Relaxed point defects in Sr3Sc2Cu2Te2O5 (I4/mmm)

Each is one defect in a periodic cell, named by the atoms that it adds and removes. Nearby atoms may have rearranged, and its site needn't be the most stable one. Unless it was free, the lattice is the bulk crystal's, which may come from another functional.

Sc in place of one Te atom (Cu18O45Sc19Sr27Te17, charge +1, atomic moments summing to 1.1 μB), relaxed in r2SCAN:
126
Lattice="12.4669 0 0 0 12.4669 0 6.2334 6.2334 14.0274" pbc="T T T"
O 4.01 0.024 0.011
Sr 10.427 2.015 -0.001
O 4.137 4.074 0.028
O 12.344 4.098 0.002
O 8.427 4.177 0.003
O 4.077 8.498 0
Sr 2.084 10.346 0.016
Sr 6.183 2.047 0.091
Sr 2.148 2.068 0.111
Sr 6.299 6.104 0.091
Sr 2.111 6.19 0.091
Sc 8.292 8.277 1.897
Sc 12.528 8.308 1.897
Sc 8.317 12.528 1.897
Sc 12.501 12.502 1.921
Sc 4.15 4.142 1.995
Sc 8.357 4.135 1.987
Sc 12.466 4.149 1.978
Sc 4.148 8.345 1.974
O 10.401 8.291 1.957
O 8.293 10.401 1.957
O 12.5 10.408 2.032
Sc 4.15 12.469 1.986
O 6.25 4.165 2.136
O 4.156 6.247 2.122
O 10.411 12.508 2.068
O 4.161 2.078 2.217
O 2.075 4.173 2.163
O 8.299 6.227 2.238
O 12.496 6.24 2.187
O 6.225 8.326 2.235
O 6.239 12.51 2.168
O 8.333 2.1 2.308
O 12.495 2.09 2.324
O 10.409 4.175 2.297
O 2.099 8.334 2.299
O 4.161 10.416 2.279
O 2.08 12.502 2.325
Sr 10.383 10.384 3.409
Sr 6.245 2.082 3.715
Sr 10.478 2.112 3.748
Sr 2.079 6.246 3.707
Sr 6.226 6.235 3.693
Sr 10.402 6.252 3.662
Sr 6.249 10.408 3.651
Sr 2.111 10.477 3.742
Sr 2.048 2.054 3.812
Te 12.416 8.5 5.188
Te 8.494 12.416 5.191
Te 4.155 4.161 5.33
Te 8.306 8.311 5.306
Te 8.272 4.171 5.367
Te 4.163 8.278 5.36
Te 12.467 4.344 5.504
Te 4.339 12.465 5.508
Sc 11.965 11.967 6.467
Cu 14.495 12.797 6.632
Cu 12.791 14.505 6.636
Cu 10.3 8.198 6.942
Cu 8.2 10.304 6.942
Cu 14.621 4.097 7.046
Cu 6.169 4.164 6.997
Cu 10.272 4.153 7.01
Cu 4.166 6.18 6.99
Cu 8.353 6.242 6.987
Cu 14.645 8.303 7.04
Cu 6.233 8.353 6.979
Cu 4.148 10.273 7.012
Cu 4.091 14.622 7.042
Cu 8.299 14.647 7.041
Cu 12.488 6.683 7.075
Cu 6.679 12.488 7.079
Cu 12.426 9.389 7.507
Cu 9.39 12.431 7.507
Te 14.449 10.577 8.438
Te 10.572 14.457 8.442
Te 6.245 6.245 8.588
Te 10.411 6.213 8.614
Te 14.557 6.231 8.622
Te 10.338 10.342 8.628
Te 6.213 10.409 8.612
Te 6.226 14.56 8.624
Te 14.568 14.571 8.737
Sr 8.301 8.303 10.323
Sr 16.615 8.329 10.262
Sr 16.631 12.471 10.304
Sr 8.33 16.62 10.27
Sr 12.471 16.641 10.322
Sr 12.464 8.299 10.415
Sr 8.299 12.459 10.417
Sr 12.45 12.458 10.405
Sr 16.648 16.651 10.362
O 8.314 6.221 11.7
O 6.206 8.32 11.695
O 14.568 8.339 11.673
O 16.621 10.403 11.705
O 8.338 14.568 11.668
O 10.391 16.629 11.722
O 12.46 6.23 11.833
O 10.381 8.305 11.807
O 8.303 10.384 11.848
O 6.213 12.459 11.803
O 14.557 12.452 11.754
O 12.449 14.58 11.758
O 16.632 6.23 11.89
O 12.471 10.394 11.872
O 10.381 12.468 11.882
O 6.222 16.63 11.912
Sc 6.273 6.273 12.049
Sc 14.526 14.511 12.049
O 16.638 14.561 12.009
O 14.564 16.636 12.017
Sc 10.363 6.223 12.067
Sc 14.539 6.286 12.069
Sc 6.221 10.362 12.058
Sc 10.376 10.367 12.106
Sc 14.572 10.376 12.058
Sc 6.29 14.532 12.057
Sc 10.381 14.563 12.064
Sr 16.62 16.575 13.866
O 6.401 6.483 14.003
O 14.502 6.586 13.998
Sr 16.643 12.436 13.979
O 14.301 14.359 13.993
O 6.566 14.454 13.992
Sr 12.536 16.488 13.978

Sc in place of one Te atom (Cu18O45Sc19Sr27Te17, charge +3), relaxed in r2SCAN:
126
Lattice="12.4669 0 0 0 12.4669 0 6.2334 6.2334 14.0274" pbc="T T T"
Sr 10.332 6.196 0.007
Sr 2.003 6.219 0.078
O 11.982 12.462 0.114
Sc 4.15 4.12 1.942
Sc 8.309 4.142 1.914
Sc 12.478 4.174 1.937
Sc 4.153 8.333 1.941
Sc 8.303 8.32 1.914
Sc 12.482 8.285 1.931
Sc 4.096 12.48 1.939
Sc 8.149 12.469 1.876
O 8.528 2.004 2.144
O 12.371 2.085 2.144
O 10.392 4.252 2.142
O 4.161 6.227 2.078
O 8.244 6.235 2.145
O 10.391 8.221 2.109
O 12.382 10.378 2.148
O 6.211 12.48 2.074
Sc 12.526 12.467 2.052
O 2.08 4.125 2.205
O 6.243 4.072 2.162
O 2.087 8.34 2.214
O 6.237 8.391 2.183
O 4.121 10.423 2.225
O 8.509 10.464 2.158
O 2.022 12.475 2.248
O 4.117 2.056 2.304
O 12.526 6.234 2.266
Sr 6.2 6.229 3.633
Sr 6.18 2.092 3.706
Sr 10.416 2.268 3.7
Sr 2.099 6.23 3.697
Sr 10.376 6.236 3.654
Sr 10.422 10.197 3.692
Sr 2.056 10.393 3.736
Sr 6.178 10.385 3.685
Sr 2.048 2.077 3.759
O 11.607 12.466 4.022
Te 8.38 12.462 5.139
Te 8.243 4.204 5.322
Te 4.138 8.29 5.335
Te 8.252 8.267 5.31
Te 4.125 4.187 5.36
Te 12.45 4.17 5.422
Te 12.476 8.301 5.423
Te 4.134 12.462 5.483
Sc 11.545 12.462 5.947
Cu 12.792 10.369 6.898
Cu 12.779 14.566 6.902
Cu 6.16 4.154 7.008
Cu 14.543 4.169 7.025
Cu 10.277 4.259 6.975
Cu 4.171 6.247 7.009
Cu 8.357 6.242 6.999
Cu 12.486 6.243 7.045
Cu 10.3 8.204 6.953
Cu 6.171 8.348 6.993
Cu 14.61 8.296 7.045
Cu 8.263 10.215 6.975
Cu 4.269 10.319 6.981
Cu 6.492 12.461 6.988
Cu 14.097 12.472 6.957
Cu 4.271 14.607 6.979
Cu 8.267 14.702 6.969
Cu 9.196 12.46 7.495
Te 10.52 10.434 8.382
Te 10.514 14.494 8.39
Te 6.274 6.246 8.592
Te 14.562 6.23 8.63
Te 6.294 10.402 8.629
Te 14.662 10.405 8.627
Te 6.296 14.537 8.623
Te 14.659 14.532 8.624
Te 10.398 6.231 8.656
Sr 8.293 8.286 10.33
Sr 12.507 8.299 10.295
Sr 16.667 8.297 10.291
Sr 12.496 12.463 10.309
Sr 16.657 12.469 10.321
Sr 12.498 16.641 10.299
Sr 16.668 16.638 10.286
Sr 8.296 16.653 10.333
Sr 8.328 12.463 10.404
O 16.64 6.23 11.657
O 10.418 8.306 11.703
O 6.26 12.467 11.74
O 8.34 14.576 11.748
O 14.579 8.311 11.815
O 8.336 10.359 11.763
O 12.47 10.369 11.79
O 16.644 10.394 11.826
O 10.415 12.46 11.825
O 14.539 12.469 11.769
O 12.463 14.57 11.767
O 10.416 16.635 11.774
O 14.569 16.623 11.81
O 8.27 6.237 11.916
O 12.49 6.238 11.929
O 6.231 8.313 11.918
O 16.641 14.546 11.858
O 6.235 16.618 11.907
Sc 10.36 6.241 12.048
Sc 6.249 10.407 12.047
Sc 10.396 10.381 12.038
Sc 14.557 10.386 12.016
Sc 6.251 14.522 12.046
Sc 10.395 14.536 12.034
Sc 14.553 14.544 12.015
Sc 14.588 6.234 12.061
Sc 6.179 6.231 12.184
Sr 12.281 8.326 13.885
Sr 16.592 8.336 13.895
Sr 12.336 16.527 13.865
Sr 16.589 16.589 13.891
O 10.359 6.361 14.012
Sr 8.321 8.438 13.978
O 10.354 10.152 13.998
O 6.356 10.528 14.008
O 14.549 10.489 13.986
Sr 12.612 12.455 13.983
O 6.424 14.431 14.004
O 14.457 14.495 13.985
O 10.364 14.72 13.996
Sr 8.306 16.435 13.979
O 14.911 18.692 14.025

Sc in place of one Te atom (Cu18O45Sc19Sr27Te17, charge -1), relaxed in r2SCAN:
126
Lattice="12.4669 0 0 0 12.4669 0 6.2334 6.2334 14.0274" pbc="T T T"
O 8.209 0.243 0.011
O 8.382 4.1 0.024
O 12.227 4.239 0.009
O 4.284 4.306 0.009
O 8.176 8.162 0.008
Sr 1.918 2.069 0.088
Sr 10.395 10.541 0.094
Sr 10.394 2.074 0.157
O 12.517 10.317 1.697
O 2.15 12.417 1.703
Sc 4.235 8.23 1.921
Sc 12.448 8.218 1.861
Sc 4.248 12.489 1.862
Sc 8.341 4.127 2.021
Sc 4.176 4.155 1.965
Sc 12.424 4.188 1.981
O 2.109 8.194 2.042
Sc 8.316 8.285 1.963
O 4.272 10.358 2.034
Sc 12.499 12.434 1.973
Sc 8.274 12.511 1.982
O 2.066 4.165 2.109
O 8.3 10.399 2.097
O 4.14 2.072 2.177
O 12.502 2.081 2.173
O 6.259 4.109 2.236
O 8.363 6.207 2.247
O 10.398 8.328 2.177
O 10.383 12.428 2.163
O 8.365 2.07 2.346
O 10.397 4.1 2.346
O 4.188 6.2 2.321
O 6.267 8.274 2.311
O 12.45 6.208 2.411
O 6.255 12.483 2.417
Sr 2.166 10.302 3.253
Sr 2.013 2.078 3.705
Sr 2.082 6.21 3.716
Sr 6.269 6.198 3.725
Sr 6.256 10.381 3.711
Sr 10.389 10.454 3.702
Sr 10.483 1.98 3.815
Sr 6.233 2.066 3.763
Sr 10.405 6.233 3.764
Te 4.2 8.263 5.349
Te 12.542 8.569 5.316
Te 3.906 12.39 5.317
Te 4.147 4.1 5.39
Te 8.305 4.168 5.392
Te 8.375 8.323 5.386
Te 12.449 4.162 5.526
Te 8.304 12.474 5.529
Sc 13.21 11.729 5.633
Cu 10.801 12.321 6.659
Cu 12.594 14.128 6.657
Cu 6.249 4.17 7.02
Cu 14.562 4.276 7.018
Cu 4.163 6.162 7.008
Cu 8.261 6.246 7.016
Cu 12.449 6.441 6.992
Cu 10.431 8.241 7.021
Cu 6.303 8.272 6.99
Cu 14.607 8.408 6.96
Cu 4.068 10.307 6.971
Cu 8.202 10.344 7.039
Cu 6.027 12.454 6.978
Cu 4.255 14.524 7.02
Cu 10.296 4.099 7.078
Cu 8.386 14.642 7.071
Cu 11.948 10.241 7.248
Cu 14.7 13.017 7.226
Te 14.343 10.605 8.392
Te 10.347 6.224 8.644
Te 14.538 6.361 8.594
Te 6.111 10.376 8.595
Te 10.441 14.5 8.636
Te 6.257 14.565 8.646
Te 6.22 6.23 8.677
Te 10.107 10.299 8.845
Te 14.642 14.84 8.844
Sr 12.427 8.375 10.279
Sr 16.571 8.361 10.304
Sr 8.283 12.498 10.299
Sr 12.439 12.497 10.263
Sr 16.564 12.507 10.273
Sr 12.433 16.653 10.301
Sr 8.266 8.281 10.448
Sr 8.323 16.609 10.369
Sr 16.655 16.665 10.454
O 12.475 6.276 11.608
O 6.194 12.458 11.607
O 14.495 8.366 11.699
O 16.569 10.44 11.692
O 10.361 12.475 11.74
O 12.46 14.573 11.748
O 16.571 6.277 11.786
O 6.189 8.361 11.779
O 12.457 10.424 11.822
O 14.51 12.476 11.808
O 10.388 8.328 11.907
O 16.609 14.544 11.906
O 8.298 14.559 11.909
O 10.375 16.637 11.914
O 8.308 6.241 12.031
O 8.26 10.413 11.981
Sc 10.407 14.527 12.046
O 6.227 16.625 12.034
O 14.52 16.673 11.995
Sc 6.161 6.305 12.087
Sc 10.463 6.269 12.095
Sc 14.496 6.303 12.067
Sc 6.163 10.437 12.063
Sc 10.361 10.415 12.07
Sc 14.534 10.403 12.072
Sc 6.201 14.468 12.097
Sc 14.523 14.568 12.068
Sr 12.481 12.451 13.949
Sr 8.184 16.754 13.85
O 10.925 6.281 13.995
O 18.475 6.472 14.002
Sr 12.446 8.402 13.987
Sr 8.38 12.479 14.017
Sr 16.533 12.485 13.992
O 18.658 14.004 13.995
O 10.613 14.304 14.002
Sr 12.461 16.564 14.015

Sc in place of one Te atom (Cu18O45Sc19Sr27Te17, charge -3), relaxed in r2SCAN:
126
Lattice="12.4669 0 0 0 12.4669 0 6.2334 6.2334 14.0274" pbc="T T T"
O 4.428 0.007 -0.001
O 4.22 4.227 0.03
O 0.009 4.33 0.001
O 8.191 4.314 0.026
Sr 10.342 6.197 0.012
O 4.286 8.214 0.031
Sr 6.222 10.357 0.011
Sr 10.569 2.027 0.061
Sr 2.061 10.456 0.081
Sr 2.045 2.061 0.166
O 12.385 10.313 1.554
O 10.309 12.402 1.628
Sc 12.48 8.226 1.847
Sc 8.214 8.212 1.914
Sc 12.436 12.411 1.905
Sc 8.227 12.495 1.854
Sc 4.15 4.15 2.01
Sc 8.278 4.157 1.988
Sc 12.472 4.219 1.974
O 10.345 8.187 2.019
Sc 4.16 8.283 1.994
O 8.185 10.346 2.002
O 2.108 12.405 2.036
Sc 4.23 12.471 1.957
O 12.431 2.109 2.106
O 4.123 2.06 2.201
O 8.342 2.068 2.217
O 2.062 4.137 2.204
O 10.38 4.201 2.176
O 2.059 8.372 2.195
O 4.206 10.384 2.181
O 6.215 4.114 2.315
O 4.106 6.222 2.31
O 8.27 6.199 2.371
O 12.469 6.235 2.435
O 6.201 8.269 2.366
O 6.236 12.47 2.444
Sr 10.297 10.305 3.211
Sr 1.991 1.992 3.744
Sr 10.482 2.148 3.708
Sr 2.166 10.492 3.733
Sr 6.256 2.04 3.774
Sr 6.199 6.198 3.77
Sr 2.037 6.265 3.769
Sr 10.377 6.251 3.759
Sr 6.253 10.382 3.76
Te 12.309 8.797 5.349
Sc 11.9 11.904 5.289
Te 8.79 12.303 5.349
Te 4.119 4.123 5.364
Te 8.279 4.059 5.445
Te 4.068 8.278 5.437
Te 8.267 8.266 5.424
Te 12.444 4.346 5.583
Te 4.334 12.446 5.587
Cu 14.204 12.53 6.278
Cu 12.495 14.238 6.274
Cu 6.142 4.216 7.038
Cu 4.241 6.149 7.031
Cu 8.331 6.145 7.024
Cu 12.453 6.694 6.97
Cu 6.142 8.314 7.034
Cu 14.366 8.517 6.977
Cu 6.691 12.449 6.969
Cu 8.531 14.355 6.982
Cu 10.291 4.102 7.082
Cu 14.606 4.066 7.086
Cu 10.316 8.373 7.077
Cu 4.103 10.287 7.079
Cu 8.388 10.306 7.075
Cu 4.071 14.609 7.082
Cu 12.719 10.979 7.503
Cu 10.966 12.737 7.497
Te 10.394 6.266 8.63
Te 14.569 6.279 8.581
Te 6.27 10.392 8.62
Te 6.286 14.565 8.59
Te 6.253 6.24 8.709
Te 14.517 14.514 8.68
Te 10.355 10.356 8.796
Te 14.691 10.308 8.864
Te 10.305 14.692 8.88
Sr 12.483 8.345 10.274
Sr 8.346 12.48 10.282
Sr 12.479 12.479 10.263
Sr 16.62 12.501 10.264
Sr 12.505 16.618 10.267
Sr 16.594 16.593 10.338
Sr 8.335 8.327 10.381
Sr 16.613 8.285 10.408
Sr 8.285 16.618 10.433
O 12.458 6.241 11.57
O 6.242 12.452 11.578
O 8.352 6.235 11.825
O 6.229 8.355 11.756
O 12.468 10.403 11.845
O 14.552 12.463 11.751
O 12.464 14.548 11.762
O 10.43 8.314 11.916
O 14.519 8.311 11.926
O 8.317 10.424 11.914
O 16.63 10.401 11.916
O 10.397 12.469 11.852
O 16.625 14.558 11.929
O 10.399 16.631 11.915
O 14.555 16.622 11.937
O 16.604 6.225 11.994
Sc 6.236 10.433 12.049
O 8.308 14.531 11.95
O 6.227 16.608 12.034
Sc 10.444 6.235 12.061
Sc 6.28 6.283 12.056
Sc 14.455 6.251 12.086
Sc 10.391 10.388 12.061
Sc 14.554 10.401 12.071
Sc 6.246 14.45 12.097
Sc 14.516 14.511 12.052
Sc 10.404 14.554 12.074
Sr 16.708 16.728 13.815
O 6.401 6.559 13.948
Sr 12.422 8.375 13.922
Sr 8.386 12.41 13.933
Sr 12.426 12.419 13.876
O 13.988 6.287 13.989
O 6.279 13.955 13.992
O 14.291 14.274 14.006

Sc in place of one Te atom (Cu18O45Sc19Sr27Te17, charge +2, atomic moments summing to 0.7 μB), relaxed in r2SCAN:
126
Lattice="12.4669 0 0 0 12.4669 0 6.2334 6.2334 14.0274" pbc="T T T"
O 8.736 12.454 0.024
Sr 2.006 6.214 0.089
O 12.011 12.463 0.094
Sc 4.142 4.119 1.948
Sc 8.306 4.146 1.916
Sc 12.48 4.176 1.936
Sc 4.146 8.333 1.945
Sc 8.297 8.312 1.917
Sc 12.482 8.281 1.931
Sc 4.09 12.483 1.944
Sc 8.154 12.47 1.888
O 6.211 12.487 2.047
Sc 12.518 12.466 2.048
O 12.372 2.092 2.109
O 10.391 4.256 2.132
O 4.152 6.226 2.086
O 10.386 8.217 2.094
O 12.38 10.37 2.107
O 8.515 2.012 2.151
O 2.079 4.127 2.214
O 6.237 4.075 2.162
O 8.242 6.234 2.169
O 2.085 8.342 2.221
O 6.229 8.388 2.191
O 4.115 10.426 2.229
O 8.487 10.454 2.164
O 4.115 2.058 2.322
O 12.526 6.233 2.254
O 2.02 12.476 2.273
Sr 6.194 6.232 3.637
Sr 6.183 2.097 3.709
Sr 10.42 2.266 3.703
Sr 2.088 6.234 3.713
Sr 10.377 6.237 3.662
Sr 10.417 10.2 3.691
Sr 6.177 10.384 3.685
Sr 2.036 2.07 3.788
Sr 2.041 10.404 3.767
O 11.519 12.462 3.919
Te 8.353 12.467 5.138
Te 8.244 4.2 5.329
Te 8.243 8.276 5.32
Te 4.124 4.19 5.368
Te 12.447 4.192 5.413
Te 4.127 8.301 5.354
Te 12.451 8.296 5.405
Te 4.173 12.472 5.505
Sc 11.553 12.467 5.895
Cu 14.192 12.489 6.684
Cu 12.873 10.425 6.819
Cu 12.863 14.529 6.816
Cu 10.299 8.208 6.948
Cu 14.541 4.128 7.046
Cu 6.16 4.154 7.01
Cu 10.29 4.257 6.969
Cu 4.174 6.249 7.014
Cu 8.357 6.245 7.002
Cu 12.482 6.25 7.043
Cu 6.155 8.347 7.004
Cu 14.546 8.334 7.032
Cu 8.264 10.224 6.984
Cu 4.202 10.328 7.03
Cu 6.534 12.474 7.038
Cu 4.245 14.632 7.022
Cu 8.267 14.696 6.974
Cu 9.214 12.461 7.491
Te 10.532 10.432 8.376
Te 10.531 14.497 8.383
Te 6.272 6.243 8.6
Te 14.563 6.235 8.618
Te 6.282 10.393 8.63
Te 6.293 14.551 8.639
Te 10.4 6.232 8.656
Te 14.634 10.395 8.686
Te 14.644 14.534 8.676
Sr 8.302 8.29 10.316
Sr 12.515 8.296 10.299
Sr 16.655 8.297 10.29
Sr 12.497 12.461 10.288
Sr 16.65 12.464 10.309
Sr 8.307 16.648 10.328
Sr 12.507 16.638 10.297
Sr 16.654 16.634 10.287
Sr 8.339 12.459 10.388
O 16.639 6.226 11.652
O 10.424 8.304 11.698
O 6.263 12.464 11.728
O 8.344 14.572 11.74
O 8.339 10.357 11.752
O 12.469 10.365 11.812
O 10.418 12.456 11.832
O 14.539 12.466 11.772
O 12.462 14.571 11.781
O 10.421 16.635 11.785
O 8.272 6.236 11.888
O 6.231 8.312 11.913
O 14.579 8.304 11.864
O 16.647 10.393 11.85
O 16.645 14.54 11.89
O 6.236 16.612 11.906
O 14.562 16.623 11.859
O 12.492 6.235 11.972
Sc 6.255 10.406 12.044
Sc 10.395 10.376 12.038
Sc 14.559 10.381 12.02
Sc 6.257 14.516 12.044
Sc 10.394 14.533 12.035
Sc 14.557 14.538 12.014
Sc 10.356 6.24 12.059
Sc 14.597 6.232 12.096
Sc 6.186 6.229 12.166
Sr 12.271 8.32 13.886
Sr 16.616 8.335 13.906
Sr 12.617 12.441 13.95
Sr 12.369 16.489 13.852
Sr 16.616 16.586 13.897
O 10.305 6.403 14.02
Sr 8.308 8.422 13.999
O 10.337 10.145 14.002
O 6.373 10.53 14.005
O 14.546 10.522 13.992
Sr 16.563 12.423 14.023
O 6.445 14.424 14.002
O 14.431 14.47 13.989
O 10.354 14.715 13.999
Sr 8.291 16.428 14.004

Sc in place of one Te atom (Cu18O45Sc19Sr27Te17, charge -2, atomic moments summing to 0.6 μB), relaxed in r2SCAN:
126
Lattice="12.4669 0 0 0 12.4669 0 6.2334 6.2334 14.0274" pbc="T T T"
O 8.271 0.195 0.013
Sr 1.843 2.124 0.031
O 8.375 4.074 0.039
O 12.252 4.174 0.004
O 4.373 4.289 0.029
O 4.373 8.085 0.002
O 8.214 8.137 0.03
Sr 10.3 10.551 0.079
Sr 10.36 2.093 0.162
O 12.484 10.342 1.775
O 2.125 12.447 1.777
Sc 12.448 8.236 1.868
Sc 4.207 8.255 1.947
Sc 4.23 12.482 1.867
Sc 8.312 4.147 2.032
O 2.058 4.18 2.045
Sc 4.174 4.161 1.972
Sc 12.409 4.211 1.98
Sc 8.303 8.289 1.982
Sc 8.249 12.519 1.99
Sc 12.461 12.46 1.954
O 12.45 2.099 2.142
O 2.094 8.233 2.082
O 4.233 10.367 2.089
O 8.288 10.405 2.06
O 10.363 12.467 2.147
O 4.162 2.075 2.155
O 10.39 8.325 2.165
O 8.321 2.086 2.323
O 6.242 4.145 2.305
O 10.374 4.142 2.322
O 4.163 6.214 2.336
O 8.318 6.221 2.284
O 6.25 8.3 2.329
O 12.441 6.23 2.384
O 6.234 12.484 2.404
Sr 2.121 10.347 3.372
Sr 1.991 2.051 3.582
Sr 10.41 10.483 3.634
Sr 2.07 6.256 3.712
Sr 6.209 10.392 3.721
Sr 10.434 2.033 3.775
Sr 6.189 2.081 3.768
Sr 6.242 6.217 3.758
Sr 10.377 6.278 3.753
Te 4.094 4.1 5.397
Te 4.162 8.303 5.389
Te 8.353 8.363 5.397
Te 12.543 8.656 5.418
Te 3.827 12.397 5.416
Te 8.278 4.183 5.469
Te 12.442 4.404 5.451
Te 8.103 12.462 5.472
Sc 13.084 11.918 6.021
Cu 10.551 12.718 6.41
Cu 12.259 14.45 6.385
Cu 14.543 14.062 6.48
Cu 10.995 10.447 6.554
Cu 10.414 3.871 6.977
Cu 6.145 4.149 7.026
Cu 14.523 4.067 7.045
Cu 4.199 6.189 7.001
Cu 8.304 6.324 7.038
Cu 12.517 6.611 7.025
Cu 6.252 8.249 6.999
Cu 5.884 12.403 7.02
Cu 8.587 14.507 6.978
Cu 10.369 8.157 7.112
Cu 14.611 8.337 7.063
Cu 4.126 10.339 7.066
Cu 8.478 10.374 7.061
Cu 4.36 14.567 7.106
Te 14.453 10.484 8.534
Te 10.406 6.118 8.64
Te 14.58 6.204 8.607
Te 6.281 10.342 8.597
Te 6.258 6.194 8.683
Te 10.493 14.44 8.721
Te 6.366 14.522 8.651
Te 14.66 14.597 8.919
Te 10.325 10.26 8.953
Sr 12.508 8.299 10.277
Sr 16.602 8.333 10.281
Sr 8.344 12.437 10.317
Sr 12.504 12.43 10.314
Sr 16.632 12.423 10.268
Sr 12.499 16.587 10.313
Sr 8.341 8.241 10.423
Sr 8.359 16.573 10.382
Sr 16.682 16.589 10.427
O 12.514 6.211 11.632
O 6.252 12.414 11.636
O 14.551 8.31 11.744
O 16.617 10.384 11.739
O 16.608 6.217 11.761
O 6.255 8.317 11.765
O 10.407 12.435 11.797
O 12.498 14.524 11.806
O 12.499 10.367 11.861
O 14.561 12.432 11.882
O 8.337 14.512 11.905
O 16.65 14.484 11.937
O 10.42 16.594 11.897
O 8.341 6.194 12.006
O 10.441 8.28 11.959
O 6.271 16.588 12
O 14.582 16.623 12.036
Sc 10.486 6.219 12.098
Sc 6.182 6.266 12.056
Sc 14.534 6.261 12.066
O 8.308 10.348 12.053
Sc 6.199 10.395 12.06
Sc 10.408 10.367 12.094
Sc 14.568 10.358 12.074
Sc 6.243 14.446 12.088
Sc 10.43 14.503 12.062
Sc 14.563 14.524 12.086
Sr 12.488 12.445 13.934
Sr 8.146 16.777 13.909
O 18.523 6.431 13.983
Sr 12.422 8.384 13.973
Sr 8.399 12.477 14.017
Sr 16.544 12.5 13.963
O 6.252 14.033 13.998
Sr 12.456 16.532 14.02
O 10.917 18.66 14.003

Sc in place of one Te atom (Cu18O45Sc19Sr27Te17, charge -4, atomic moments summing to 0.5 μB), loosely relaxed in r2SCAN:
126
Lattice="12.4669 0 0 0 12.4669 0 6.2334 6.2334 14.0274" pbc="T T T"
O 4.227 4.233 0.029
O 8.163 4.337 0.023
Sr 10.339 6.197 0.016
O 4.306 8.179 0.03
Sr 6.21 10.361 0.014
Sr 10.604 2.018 0.081
Sr 2.043 10.496 0.1
Sr 2.034 2.057 0.199
O 12.369 10.304 1.492
O 10.296 12.389 1.575
Sc 12.482 8.236 1.842
Sc 8.228 12.496 1.844
Sc 8.214 8.21 1.915
Sc 4.152 4.154 2.013
Sc 8.275 4.163 1.982
Sc 12.475 4.229 1.969
O 10.343 8.185 2.017
Sc 4.166 8.281 1.991
O 8.18 10.344 1.99
O 2.122 12.404 2.024
Sc 12.427 12.4 1.954
Sc 4.236 12.476 1.953
O 12.431 2.123 2.083
O 10.38 4.225 2.145
O 4.229 10.385 2.148
O 4.127 2.064 2.199
O 8.339 2.074 2.199
O 2.066 4.142 2.203
O 2.065 8.378 2.179
O 6.214 4.119 2.331
O 4.107 6.223 2.328
O 8.27 6.201 2.392
O 12.475 6.241 2.44
O 6.204 8.266 2.383
O 6.239 12.474 2.454
Sr 10.307 10.322 3.206
Sr 10.472 2.176 3.725
Sr 1.973 1.975 3.756
Sr 6.262 2.04 3.78
Sr 6.2 6.199 3.781
Sr 2.033 6.273 3.777
Sr 10.384 6.262 3.765
Sr 6.26 10.386 3.763
Sr 2.209 10.485 3.768
Sc 11.912 11.899 5.239
Te 12.3 8.809 5.325
Te 8.81 12.294 5.337
Te 4.109 4.12 5.367
Te 8.272 8.267 5.434
Te 8.274 4.056 5.463
Te 4.068 8.273 5.456
Te 12.442 4.386 5.604
Te 4.367 12.449 5.614
Cu 12.499 14.248 6.191
Cu 14.212 12.539 6.256
Cu 6.13 4.202 7.046
Cu 4.211 6.137 7.049
Cu 8.331 6.145 7.034
Cu 12.453 6.749 6.99
Cu 6.146 8.316 7.037
Cu 14.327 8.542 6.955
Cu 6.74 12.444 6.965
Cu 8.549 14.321 6.964
Cu 10.295 4.097 7.087
Cu 14.595 4.057 7.096
Cu 10.341 8.338 7.066
Cu 4.1 10.291 7.084
Cu 8.376 10.32 7.071
Cu 4.058 14.614 7.094
Cu 12.73 11.002 7.482
Cu 10.991 12.768 7.458
Te 14.568 6.276 8.605
Te 6.263 10.382 8.637
Te 6.283 14.562 8.606
Te 6.245 6.234 8.711
Te 10.38 6.249 8.657
Te 14.52 14.515 8.707
Te 10.353 10.347 8.78
Te 14.684 10.302 8.867
Te 10.301 14.682 8.884
Sr 12.472 12.473 10.242
Sr 12.478 8.344 10.263
Sr 8.346 12.472 10.27
Sr 16.616 12.499 10.258
Sr 12.506 16.612 10.265
Sr 16.591 16.589 10.345
Sr 8.332 8.323 10.386
Sr 16.608 8.28 10.42
Sr 8.281 16.611 10.444
O 12.456 6.238 11.56
O 6.241 12.449 11.568
O 14.546 12.458 11.738
O 8.352 6.23 11.829
O 6.225 8.352 11.77
O 12.463 10.402 11.837
O 10.395 12.464 11.843
O 12.462 14.541 11.76
O 10.432 8.313 11.912
O 14.509 8.31 11.932
O 8.316 10.424 11.906
O 16.626 10.401 11.927
O 16.622 14.548 11.941
O 10.403 16.625 11.932
O 16.602 6.224 12.003
Sc 6.236 10.432 12.046
O 8.307 14.519 11.955
O 6.223 16.604 12.031
O 14.55 16.618 11.954
Sc 10.443 6.234 12.057
Sc 14.45 6.249 12.088
Sc 6.281 6.278 12.074
Sc 10.388 10.386 12.056
Sc 14.549 10.399 12.071
Sc 6.244 14.445 12.102
Sc 10.402 14.549 12.076
Sc 14.513 14.506 12.051
Sr 16.703 16.727 13.818
Sr 12.417 8.375 13.919
Sr 8.386 12.413 13.933
Sr 12.423 12.417 13.855
O 10.675 6.257 14.022
O 13.955 6.286 13.986
O 6.417 6.55 13.964
O 6.261 10.573 14.023
O 6.277 13.929 13.993
O 14.29 14.249 14.007
